Relaxed surfaces of CaNiP2O7 (P21/c)

Miller indices refer to the conventional cell with roughly a = 5.1 Å, b = 8.1 Å, c = 13.4 Å, beta = 111.3°. A slab's termination, or an adsorbate's site, needn't be the most stable one. Unless it was free, the lattice is the bulk crystal's, which may come from another functional.

A (100) slab (8 Ca, 8 Ni, 56 O and 16 P atoms, net moment 4 μB), relaxed in r2SCAN+U with the first 36 atoms held:
88
Lattice="8.1533 0 0 0 13.4037 0 0 0 24.4878" pbc="T T F"
O 2.706 5.932 10.42
O 1.37 12.634 10.42
O 3.087 1.86 10.73
P 5.754 5.177 10.704
O 0.99 8.562 10.73
P 6.476 11.879 10.704
Ni 2.932 3.915 10.798
O 7.305 4.741 10.772
Ni 1.145 10.617 10.798
O 4.925 11.443 10.772
O 4.945 3.929 11.075
O 7.284 10.631 11.075
O 7.797 2.322 11.302
O 4.433 9.024 11.302
O 5.652 6.253 11.769
O 6.578 12.955 11.769
Ca 5.55 1.857 12.187
Ca 6.68 8.559 12.187
Ca 1.474 1.144 12.301
Ca 2.603 7.846 12.301
O 2.501 3.45 12.719
O 1.575 10.152 12.719
O 3.721 0.679 13.186
O 0.356 7.381 13.186
O 3.208 5.774 13.413
O 0.869 12.476 13.413
O 0.849 4.962 13.715
Ni 5.222 5.788 13.69
O 3.228 11.664 13.715
Ni 7.008 12.49 13.69
O 7.164 1.141 13.758
P 2.4 4.527 13.784
O 5.066 7.843 13.758
P 1.677 11.228 13.784
O 5.447 3.771 14.068
O 6.783 10.473 14.068
Ca 1.526 3.119 7.825
Ca 2.555 9.824 7.824
O 2.453 5.176 7.948
O 1.623 11.88 7.948
O 3.57 2.469 8.333
O 0.512 9.169 8.331
O 0.759 0.809 8.549
O 3.317 7.509 8.547
O 3.187 0.088 8.921
O 7.302 2.864 8.909
O 0.889 6.788 8.923
O 4.928 9.566 8.908
P 2.436 6.286 8.957
P 1.641 12.989 8.957
Ni 7.036 0.927 9.102
Ni 5.194 7.629 9.101
O 5.433 5.757 9.328
O 6.797 12.459 9.329
P 3.82 1.467 9.427
P 0.258 8.169 9.426
O 5.282 1.205 9.785
O 6.949 7.91 9.783
O 1.205 3.728 9.923
O 2.872 10.431 9.923
P 7.924 3.363 10.231
P 4.306 10.065 10.231
P 0.229 6.34 14.257
P 3.848 13.042 14.257
O 6.948 5.973 14.565
O 5.282 12.675 14.565
O 1.204 1.795 14.706
O 2.871 8.498 14.703
P 7.894 1.534 15.063
P 4.333 8.236 15.061
O 2.72 3.946 15.159
O 1.354 10.647 15.158
Ni 2.959 2.074 15.386
Ni 1.116 8.775 15.385
P 5.716 3.416 15.531
P 6.512 10.117 15.53
O 3.225 0.137 15.579
O 7.262 2.913 15.568
O 0.851 6.84 15.579
O 4.965 9.616 15.566
O 4.835 2.192 15.939
O 7.393 8.892 15.938
O 7.643 0.529 16.155
O 4.583 7.234 16.155
O 5.698 4.526 16.54
O 6.531 11.225 16.54
Ca 6.627 6.584 16.663
Ca 5.6 13.28 16.665

A (100) slab (8 Ca, 8 Ni, 56 O and 16 P atoms, net moment 8 μB), relaxed in r2SCAN+U with the first 36 atoms held:
88
Lattice="8.1533 0 0 0 13.4037 0 0 0 24.4878" pbc="T T F"
O 2.706 5.932 9.17
O 1.37 12.634 9.17
O 3.087 1.86 9.479
Ni 2.932 3.915 9.547
O 7.305 4.741 9.522
P 5.754 5.177 9.453
O 0.99 8.562 9.479
Ni 1.145 10.617 9.547
O 4.925 11.443 9.522
P 6.476 11.879 9.453
O 4.945 3.929 9.824
O 7.284 10.631 9.824
O 7.797 2.322 10.051
O 4.433 9.024 10.051
O 5.652 6.253 10.518
O 6.578 12.955 10.518
Ca 5.55 1.857 10.936
Ca 6.68 8.559 10.936
Ca 1.474 1.144 11.05
Ca 2.603 7.846 11.05
O 2.501 3.45 11.468
O 1.575 10.152 11.468
O 3.721 0.679 11.935
O 0.356 7.381 11.935
O 3.208 5.774 12.162
O 0.869 12.476 12.162
Ni 5.222 5.788 12.439
Ni 7.008 12.49 12.439
O 7.164 1.141 12.507
P 2.4 4.527 12.533
O 0.849 4.962 12.465
O 5.066 7.843 12.507
P 1.677 11.228 12.533
O 3.228 11.664 12.465
O 5.447 3.771 12.817
O 6.783 10.473 12.817
Ca 1.542 3.105 6.596
Ca 2.535 9.806 6.595
O 2.402 5.18 6.702
O 1.674 11.881 6.703
O 3.583 2.423 7.071
O 0.493 9.124 7.07
O 0.902 0.836 7.288
O 3.175 7.538 7.288
O 7.354 2.948 7.637
O 4.876 9.649 7.637
O 3.274 0.037 7.734
P 2.36 6.285 7.715
O 0.802 6.738 7.735
P 1.717 12.987 7.715
Ni 7.129 0.942 7.944
Ni 5.102 7.644 7.944
O 5.436 5.717 8.079
O 6.795 12.419 8.079
P 3.842 1.459 8.198
P 0.234 8.161 8.198
O 5.294 1.249 8.583
O 6.936 7.952 8.583
O 1.228 3.738 8.709
O 2.849 10.439 8.708
P 7.94 3.394 8.98
P 4.29 10.096 8.979
P 0.213 6.309 13.007
P 3.863 13.011 13.007
O 6.925 5.966 13.279
O 5.304 12.668 13.279
O 1.217 1.753 13.403
O 2.859 8.455 13.403
P 7.919 1.543 13.788
P 4.311 8.245 13.788
O 2.718 3.986 13.907
O 1.358 10.688 13.907
Ni 3.051 2.059 14.043
Ni 1.025 8.761 14.043
O 3.276 0.054 14.349
O 7.351 2.965 14.252
P 5.793 3.418 14.271
O 0.801 6.755 14.349
O 4.879 9.667 14.253
P 6.436 10.12 14.271
O 4.978 2.166 14.699
O 7.251 8.868 14.699
O 7.661 0.579 14.916
O 4.57 7.28 14.915
O 5.75 4.524 15.284
O 6.479 11.226 15.284
Ca 6.612 6.599 15.391
Ca 5.618 13.302 15.392

A (100) slab with CO added as an adsorbate (1 C, 8 Ca, 8 Ni, 57 O and 16 P atoms, net moment 8 μB), relaxed in r2SCAN+U with the first 26 atoms held:
90
Lattice="8.1533 0 0 0 13.4037 0 0 0 24.4878" pbc="T T F"
Ca 1.542 3.105 6.596
Ca 2.535 9.806 6.595
O 2.402 5.18 6.702
O 1.674 11.881 6.703
O 3.583 2.423 7.071
O 0.493 9.124 7.071
O 0.902 0.836 7.288
O 3.175 7.538 7.288
O 7.354 2.948 7.637
O 4.876 9.649 7.637
O 3.274 0.037 7.734
P 2.36 6.285 7.716
O 0.802 6.738 7.736
P 1.717 12.987 7.716
Ni 7.129 0.942 7.945
Ni 5.102 7.644 7.944
O 5.436 5.717 8.079
O 6.795 12.419 8.079
P 3.842 1.459 8.198
P 0.234 8.161 8.198
O 5.294 1.249 8.583
O 6.936 7.952 8.583
O 1.228 3.738 8.709
O 2.849 10.439 8.709
P 7.94 3.394 8.98
P 4.29 10.096 8.98
O 2.737 5.947 9.166
O 1.34 12.649 9.166
O 3.107 1.85 9.495
O 7.287 4.722 9.512
P 5.744 5.208 9.465
O 0.97 8.552 9.495
O 4.944 11.423 9.512
P 6.486 11.91 9.465
Ni 2.977 3.939 9.563
Ni 1.101 10.643 9.565
O 4.948 3.964 9.868
O 7.282 10.666 9.867
O 7.732 2.262 9.985
O 4.498 8.962 9.985
O 5.709 6.276 10.552
O 6.52 12.977 10.553
Ca 5.525 1.877 10.988
Ca 6.707 8.58 10.986
Ca 1.42 1.159 11.081
Ca 2.656 7.863 11.081
O 2.348 3.484 11.4
O 1.728 10.188 11.404
O 3.216 5.748 12.116
O 0.857 12.45 12.121
O 3.578 0.865 12.243
O 0.502 7.567 12.241
Ni 5.176 5.773 12.416
Ni 7.048 12.476 12.422
O 7.221 1.151 12.536
P 2.408 4.514 12.518
O 5.008 7.852 12.54
P 1.667 11.217 12.522
O 0.887 5.06 12.582
O 3.188 11.764 12.586
O 5.448 3.747 12.815
O 6.783 10.447 12.814
P 0.231 6.362 13.163
P 3.845 13.066 13.169
O 6.914 6.052 13.255
O 5.314 12.753 13.267
O 1.245 1.749 13.474
O 2.83 8.45 13.476
P 7.944 1.554 13.835
P 4.285 8.259 13.838
O 2.788 3.948 13.856
O 1.287 10.649 13.86
Ni 3.095 2.025 14.067
Ni 0.981 8.725 14.067
O 7.368 2.986 14.264
P 5.805 3.418 14.276
O 4.861 9.694 14.261
P 6.425 10.119 14.275
O 3.343 0.012 14.57
O 0.725 6.711 14.568
O 5.013 2.168 14.729
O 7.213 8.865 14.727
O 7.672 0.601 14.965
O 4.558 7.316 14.976
O 5.745 4.544 15.263
O 6.496 11.243 15.265
Ca 6.58 6.606 15.438
Ca 5.639 13.317 15.467
C 7.22 12.83 17.68
O 8.127 12.496 18.253

A (100) slab with CO added as an adsorbate (1 C, 8 Ca, 8 Ni, 57 O and 16 P atoms, net moment 6 μB), relaxed in r2SCAN+U with the first 26 atoms held:
90
Lattice="8.1533 0 0 0 13.4037 0 0 0 24.4878" pbc="T T F"
Ca 1.542 3.105 6.596
Ca 2.535 9.806 6.595
O 2.402 5.18 6.702
O 1.674 11.881 6.703
O 3.583 2.423 7.071
O 0.493 9.124 7.071
O 0.902 0.836 7.288
O 3.175 7.538 7.288
O 7.354 2.948 7.637
O 4.876 9.649 7.637
O 3.274 0.037 7.734
P 2.36 6.285 7.716
O 0.802 6.738 7.736
P 1.717 12.987 7.716
Ni 7.129 0.942 7.945
Ni 5.102 7.644 7.944
O 5.436 5.717 8.079
O 6.795 12.419 8.079
P 3.842 1.459 8.198
P 0.234 8.161 8.198
O 5.294 1.249 8.583
O 6.936 7.952 8.583
O 1.228 3.738 8.709
O 2.849 10.439 8.709
P 7.94 3.394 8.98
P 4.29 10.096 8.98
O 2.739 5.945 9.166
O 1.342 12.649 9.169
O 3.106 1.846 9.497
O 7.279 4.718 9.518
P 5.735 5.201 9.465
O 0.984 8.569 9.475
O 4.946 11.422 9.516
P 6.49 11.904 9.463
Ni 2.968 3.935 9.581
Ni 1.106 10.636 9.576
O 4.942 3.954 9.863
O 7.287 10.661 9.862
O 7.734 2.258 9.984
O 4.497 8.959 9.98
O 5.678 6.266 10.555
O 6.533 12.974 10.551
Ca 5.528 1.867 10.986
Ca 6.71 8.545 10.962
Ca 1.419 1.138 11.086
Ca 2.647 7.824 11.057
O 2.339 3.461 11.42
O 1.713 10.147 11.432
O 0.48 7.331 11.875
O 3.56 0.803 12.238
O 3.177 5.726 12.15
O 0.866 12.409 12.184
Ni 5.152 5.76 12.421
Ni 7.052 12.464 12.411
O 7.233 1.13 12.548
O 4.906 7.841 12.536
P 2.394 4.475 12.554
P 1.658 11.159 12.559
O 0.866 4.963 12.705
O 3.181 11.695 12.652
O 5.471 3.739 12.804
O 6.785 10.435 12.759
P 0.232 6.373 13.013
O 6.911 6.098 13.226
P 3.84 13.022 13.179
O 5.314 12.721 13.256
O 1.261 1.724 13.483
O 2.785 8.5 13.548
P 7.959 1.541 13.846
O 2.834 3.904 13.874
P 4.258 8.26 13.867
O 1.263 10.594 13.911
Ni 3.115 1.99 14.079
Ni 1.051 8.764 14.229
P 6.473 10.117 14.227
O 7.388 2.978 14.259
P 5.828 3.414 14.267
O 4.914 9.668 14.272
O 0.773 6.878 14.373
O 3.369 13.394 14.587
O 5.039 2.163 14.727
O 7.304 8.874 14.662
O 7.685 0.605 14.989
O 4.557 7.311 14.992
O 5.777 4.557 15.237
O 6.552 11.241 15.212
Ca 6.627 6.627 15.39
Ca 5.668 13.291 15.437
C 1.728 9.034 16.573
O 2.574 9.723 16.872

A (100) slab with CO added as an adsorbate (1 C, 8 Ca, 8 Ni, 57 O and 16 P atoms, net moment 8 μB), relaxed in r2SCAN+U with the first 26 atoms held:
90
Lattice="8.1533 0 0 0 13.4037 0 0 0 24.4878" pbc="T T F"
Ca 1.542 3.105 6.596
Ca 2.535 9.806 6.595
O 2.402 5.18 6.702
O 1.674 11.881 6.703
O 3.583 2.423 7.071
O 0.493 9.124 7.071
O 0.902 0.836 7.288
O 3.175 7.538 7.288
O 7.354 2.948 7.637
O 4.876 9.649 7.637
O 3.274 0.037 7.734
P 2.36 6.285 7.716
O 0.802 6.738 7.736
P 1.717 12.987 7.716
Ni 7.129 0.942 7.945
Ni 5.102 7.644 7.944
O 5.436 5.717 8.079
O 6.795 12.419 8.079
P 3.842 1.459 8.198
P 0.234 8.161 8.198
O 5.294 1.249 8.583
O 6.936 7.952 8.583
O 1.228 3.738 8.709
O 2.849 10.439 8.709
P 7.94 3.394 8.98
P 4.29 10.096 8.98
O 2.737 5.946 9.166
O 1.34 12.65 9.166
O 3.108 1.851 9.496
O 7.286 4.721 9.513
P 5.744 5.209 9.465
O 0.97 8.557 9.492
O 4.943 11.425 9.511
P 6.485 11.911 9.465
Ni 2.975 3.941 9.567
Ni 1.1 10.644 9.564
O 4.947 3.965 9.869
O 7.282 10.669 9.871
O 7.732 2.261 9.986
O 4.498 8.965 9.988
O 5.708 6.277 10.55
O 6.519 12.981 10.551
Ca 5.526 1.879 10.985
Ca 6.725 8.574 10.991
Ca 1.425 1.163 11.078
Ca 2.635 7.861 11.08
O 2.351 3.483 11.406
O 1.716 10.184 11.406
O 3.22 5.746 12.124
O 0.861 12.454 12.112
O 3.583 0.863 12.243
O 0.496 7.528 12.175
Ni 5.182 5.764 12.409
Ni 7.056 12.473 12.412
O 7.22 1.147 12.548
P 2.411 4.511 12.527
P 1.665 11.218 12.517
O 0.894 5.047 12.61
O 5.022 7.845 12.556
O 3.191 11.761 12.567
O 5.453 3.736 12.806
O 6.797 10.449 12.828
P 0.235 6.377 13.14
P 3.848 13.057 13.158
O 6.919 6.046 13.251
O 5.318 12.74 13.254
O 1.249 1.749 13.475
O 2.83 8.46 13.457
P 7.949 1.557 13.841
P 4.285 8.268 13.835
O 2.807 3.939 13.86
O 1.296 10.682 13.87
Ni 3.101 2.017 14.063
O 7.371 2.992 14.264
P 5.807 3.414 14.268
Ni 1.071 8.757 14.313
O 4.857 9.708 14.255
P 6.428 10.123 14.283
O 0.723 6.73 14.55
O 3.355 13.402 14.565
O 5.021 2.16 14.725
O 7.2 8.866 14.751
O 7.683 0.617 14.984
O 4.528 7.349 15.002
O 5.73 4.544 15.251
O 6.492 11.247 15.276
Ca 6.565 6.607 15.409
Ca 5.656 13.315 15.429
C 1.766 9.178 16.161
O 2.201 9.522 17.138

A (100) slab with H2O added as an adsorbate (8 Ca, 2 H, 8 Ni, 57 O and 16 P atoms, net moment 6 μB), relaxed in r2SCAN+U with the first 26 atoms held:
91
Lattice="8.1533 0 0 0 13.4037 0 0 0 24.4878" pbc="T T F"
Ca 1.542 3.105 6.596
Ca 2.535 9.806 6.595
O 2.402 5.18 6.702
O 1.674 11.881 6.703
O 3.583 2.423 7.071
O 0.493 9.124 7.071
O 0.902 0.836 7.288
O 3.175 7.538 7.288
O 7.354 2.948 7.637
O 4.876 9.649 7.637
O 3.274 0.037 7.734
P 2.36 6.285 7.716
O 0.802 6.738 7.736
P 1.717 12.987 7.716
Ni 7.129 0.942 7.945
Ni 5.102 7.644 7.944
O 5.436 5.717 8.079
O 6.795 12.419 8.079
P 3.842 1.459 8.198
P 0.234 8.161 8.198
O 5.294 1.249 8.583
O 6.936 7.952 8.583
O 1.228 3.738 8.709
O 2.849 10.439 8.709
P 7.94 3.394 8.98
P 4.29 10.096 8.98
O 2.739 5.945 9.166
O 1.342 12.65 9.169
O 3.105 1.845 9.496
O 7.279 4.718 9.518
P 5.734 5.2 9.464
O 0.986 8.572 9.472
O 4.947 11.422 9.515
P 6.491 11.904 9.464
Ni 2.97 3.932 9.577
Ni 1.107 10.637 9.579
O 4.942 3.952 9.86
O 7.286 10.66 9.863
O 7.735 2.258 9.984
O 4.496 8.96 9.982
O 5.672 6.266 10.553
O 6.533 12.973 10.552
Ca 5.527 1.867 10.987
Ca 2.64 7.818 11.049
Ca 6.707 8.543 10.962
Ca 1.42 1.133 11.085
O 2.356 3.45 11.417
O 1.712 10.148 11.435
O 0.467 7.298 11.831
O 3.172 5.725 12.148
O 3.558 0.802 12.242
O 0.864 12.406 12.188
Ni 5.149 5.75 12.418
Ni 7.051 12.462 12.414
O 7.232 1.13 12.548
P 2.394 4.469 12.548
O 4.925 7.829 12.562
P 1.656 11.156 12.567
O 0.86 4.941 12.682
O 3.179 11.695 12.659
O 5.467 3.729 12.798
O 6.779 10.432 12.769
P 0.226 6.355 12.982
O 6.908 6.082 13.215
P 3.84 13.022 13.183
O 5.314 12.722 13.259
O 1.26 1.729 13.48
O 2.789 8.498 13.544
P 7.959 1.544 13.845
O 2.83 3.906 13.873
P 4.256 8.26 13.875
O 1.264 10.589 13.917
Ni 3.114 1.992 14.081
Ni 1.037 8.753 14.195
P 6.476 10.116 14.239
O 7.385 2.981 14.258
P 5.826 3.418 14.264
O 0.776 6.869 14.331
O 4.916 9.662 14.29
O 3.37 13.395 14.592
O 5.038 2.169 14.732
O 7.311 8.876 14.673
O 7.689 0.609 14.989
O 4.53 7.319 15.024
O 5.772 4.57 15.222
O 6.548 11.243 15.221
Ca 6.657 6.634 15.386
Ca 5.673 13.301 15.439
H 2.68 7.389 16.235
O 2.019 7.804 16.81
H 2.372 8.682 16.972

A (100) slab with H2O added as an adsorbate (8 Ca, 2 H, 8 Ni, 57 O and 16 P atoms, net moment 8 μB), relaxed in r2SCAN+U with the first 26 atoms held:
91
Lattice="8.1533 0 0 0 13.4037 0 0 0 24.4878" pbc="T T F"
Ca 1.542 3.105 6.596
Ca 2.535 9.806 6.595
O 2.402 5.18 6.702
O 1.674 11.881 6.703
O 3.583 2.423 7.071
O 0.493 9.124 7.071
O 0.902 0.836 7.288
O 3.175 7.538 7.288
O 7.354 2.948 7.637
O 4.876 9.649 7.637
O 3.274 0.037 7.734
P 2.36 6.285 7.716
O 0.802 6.738 7.736
P 1.717 12.987 7.716
Ni 7.129 0.942 7.945
Ni 5.102 7.644 7.944
O 5.436 5.717 8.079
O 6.795 12.419 8.079
P 3.842 1.459 8.198
P 0.234 8.161 8.198
O 5.294 1.249 8.583
O 6.936 7.952 8.583
O 1.228 3.738 8.709
O 2.849 10.439 8.709
P 7.94 3.394 8.98
P 4.29 10.096 8.98
O 2.735 5.947 9.166
O 1.341 12.651 9.167
O 3.106 1.849 9.494
O 7.287 4.723 9.512
P 5.745 5.208 9.463
O 0.969 8.56 9.49
O 4.944 11.425 9.51
P 6.486 11.911 9.466
Ni 2.979 3.936 9.563
Ni 1.102 10.649 9.571
O 4.95 3.964 9.865
O 7.283 10.668 9.868
O 7.733 2.262 9.986
O 4.496 8.966 9.992
O 5.704 6.279 10.548
O 6.524 12.98 10.552
Ca 5.524 1.88 10.989
Ca 2.615 7.839 11.05
Ca 6.734 8.571 10.985
Ca 1.426 1.164 11.087
O 2.382 3.469 11.405
O 1.696 10.189 11.418
O 3.23 5.741 12.119
O 0.478 7.486 12.129
O 0.871 12.461 12.145
O 3.579 0.869 12.248
Ni 5.193 5.736 12.399
Ni 7.066 12.487 12.415
O 7.225 1.163 12.55
P 2.427 4.501 12.521
P 1.674 11.218 12.536
O 0.906 5.019 12.588
O 5.096 7.806 12.618
O 3.202 11.764 12.556
O 5.447 3.708 12.792
O 6.828 10.468 12.822
P 0.237 6.345 13.113
O 6.929 5.991 13.239
P 3.852 13.059 13.156
O 5.325 12.757 13.25
O 2.85 8.461 13.374
O 1.247 1.771 13.485
P 7.947 1.573 13.847
P 4.285 8.297 13.821
O 2.821 3.941 13.86
O 1.343 10.673 13.897
Ni 3.101 2.017 14.071
Ni 1.065 8.734 14.245
O 4.854 9.746 14.201
O 7.36 3.004 14.278
P 5.794 3.42 14.263
P 6.437 10.137 14.271
O 0.727 6.72 14.514
O 3.356 13.395 14.565
O 5.016 2.168 14.741
O 7.191 8.873 14.737
O 7.683 0.628 14.986
O 4.455 7.455 15.071
O 5.695 4.576 15.214
O 6.484 11.255 15.27
Ca 6.547 6.647 15.371
Ca 5.659 13.325 15.43
H 2.788 8.302 15.992
O 2.005 8.879 16.098
H 2.345 9.782 16.067

A (100) slab with H2O added as an adsorbate (8 Ca, 2 H, 8 Ni, 57 O and 16 P atoms, net moment 8 μB), relaxed in r2SCAN+U with the first 26 atoms held:
91
Lattice="8.1533 0 0 0 13.4037 0 0 0 24.4878" pbc="T T F"
Ca 1.542 3.105 6.596
Ca 2.535 9.806 6.595
O 2.402 5.18 6.702
O 1.674 11.881 6.703
O 3.583 2.423 7.071
O 0.493 9.124 7.071
O 0.902 0.836 7.288
O 3.175 7.538 7.288
O 7.354 2.948 7.637
O 4.876 9.649 7.637
O 3.274 0.037 7.734
P 2.36 6.285 7.716
O 0.802 6.738 7.736
P 1.717 12.987 7.716
Ni 7.129 0.942 7.945
Ni 5.102 7.644 7.944
O 5.436 5.717 8.079
O 6.795 12.419 8.079
P 3.842 1.459 8.198
P 0.234 8.161 8.198
O 5.294 1.249 8.583
O 6.936 7.952 8.583
O 1.228 3.738 8.709
O 2.849 10.439 8.709
P 7.94 3.394 8.98
P 4.29 10.096 8.98
O 2.737 5.946 9.166
O 1.34 12.649 9.166
O 3.107 1.849 9.495
O 7.287 4.721 9.511
P 5.744 5.207 9.465
O 0.973 8.553 9.492
O 4.943 11.424 9.512
P 6.485 11.911 9.465
Ni 2.978 3.939 9.563
Ni 1.097 10.641 9.558
O 4.948 3.962 9.862
O 7.281 10.667 9.866
O 7.732 2.262 9.986
O 4.497 8.964 9.986
O 5.711 6.271 10.556
O 6.521 12.979 10.552
Ca 5.515 1.88 10.985
Ca 6.707 8.584 10.989
Ca 1.418 1.158 11.078
Ca 2.657 7.859 11.077
O 2.362 3.477 11.404
O 1.71 10.187 11.398
O 3.228 5.742 12.126
O 0.853 12.456 12.119
O 3.566 0.862 12.241
O 0.482 7.563 12.213
Ni 5.193 5.772 12.431
Ni 7.046 12.469 12.417
P 2.409 4.512 12.516
O 5.032 7.84 12.547
P 1.661 11.218 12.514
O 7.197 1.154 12.558
O 0.888 5.06 12.556
O 3.184 11.759 12.563
O 5.438 3.728 12.787
O 6.793 10.441 12.805
P 0.239 6.366 13.147
P 3.837 13.057 13.157
O 6.931 6.037 13.293
O 5.307 12.741 13.253
O 2.849 8.465 13.448
O 1.223 1.756 13.484
P 4.296 8.253 13.838
P 7.924 1.56 13.851
O 2.762 3.944 13.864
O 1.292 10.656 13.856
Ni 3.077 2.011 14.061
Ni 1.001 8.731 14.055
O 7.343 3 14.285
P 5.764 3.409 14.255
O 4.879 9.687 14.26
P 6.442 10.11 14.268
O 0.798 6.723 14.525
O 3.337 13.399 14.561
O 4.996 2.142 14.7
O 7.234 8.86 14.719
O 7.658 0.627 14.999
O 4.544 7.312 14.98
O 5.657 4.536 15.231
O 6.509 11.243 15.248
Ca 5.638 13.286 15.44
Ca 6.586 6.59 15.501
H 0.796 5.328 16.114
H 7.86 4.271 16.33
O 0.016 5.127 16.654

A (100) slab (8 Ca, 8 Ni, 56 O and 16 P atoms, net moment 8 μB), relaxed in r2SCAN+U with the first 26 atoms held:
88
Lattice="8.1533 0 0 0 13.4037 0 0 0 24.4878" pbc="T T F"
Ca 1.542 3.105 6.596
Ca 2.535 9.806 6.595
O 2.402 5.18 6.702
O 1.674 11.881 6.703
O 3.583 2.423 7.071
O 0.493 9.124 7.071
O 0.902 0.836 7.288
O 3.175 7.538 7.288
O 7.354 2.948 7.637
O 4.876 9.649 7.637
O 3.274 0.037 7.734
P 2.36 6.285 7.716
O 0.802 6.738 7.736
P 1.717 12.987 7.716
Ni 7.129 0.942 7.945
Ni 5.102 7.644 7.944
O 5.436 5.717 8.079
O 6.795 12.419 8.079
P 3.842 1.459 8.198
P 0.234 8.161 8.198
O 5.294 1.249 8.583
O 6.936 7.952 8.583
O 1.228 3.738 8.709
O 2.849 10.439 8.709
P 7.94 3.394 8.98
P 4.29 10.096 8.98
O 2.737 5.946 9.166
O 1.34 12.649 9.166
O 3.107 1.85 9.495
O 7.286 4.722 9.512
P 5.744 5.209 9.465
O 0.97 8.552 9.495
O 4.944 11.423 9.512
P 6.486 11.91 9.465
Ni 2.977 3.94 9.564
Ni 1.1 10.642 9.564
O 4.948 3.965 9.868
O 7.283 10.666 9.868
O 7.731 2.261 9.985
O 4.498 8.963 9.985
O 5.71 6.276 10.552
O 6.52 12.978 10.552
Ca 5.525 1.878 10.988
Ca 6.705 8.581 10.988
Ca 1.421 1.161 11.082
Ca 2.657 7.862 11.082
O 2.346 3.484 11.401
O 1.731 10.186 11.401
O 3.216 5.747 12.117
O 0.86 12.449 12.117
O 3.577 0.865 12.241
O 0.5 7.567 12.242
Ni 5.176 5.772 12.416
Ni 7.054 12.474 12.416
O 7.224 1.149 12.539
P 2.408 4.514 12.519
O 5.006 7.85 12.539
P 1.669 11.215 12.519
O 0.887 5.06 12.585
O 3.19 11.763 12.584
O 5.447 3.746 12.814
O 6.783 10.448 12.813
P 0.23 6.364 13.164
P 3.846 13.065 13.163
O 6.913 6.052 13.256
O 5.317 12.753 13.255
O 1.248 1.747 13.476
O 2.829 8.448 13.476
P 7.946 1.557 13.838
P 4.284 8.258 13.838
O 2.79 3.947 13.857
O 1.289 10.648 13.857
Ni 3.097 2.024 14.069
Ni 0.98 8.726 14.068
O 7.371 2.992 14.258
P 5.808 3.419 14.274
O 4.859 9.694 14.256
P 6.422 10.121 14.273
O 3.354 0.011 14.569
O 0.723 6.713 14.569
O 5.018 2.166 14.728
O 7.211 8.868 14.727
O 7.674 0.614 14.976
O 4.557 7.316 14.977
O 5.743 4.545 15.261
O 6.487 11.247 15.26
Ca 6.579 6.609 15.441
Ca 5.651 13.31 15.44
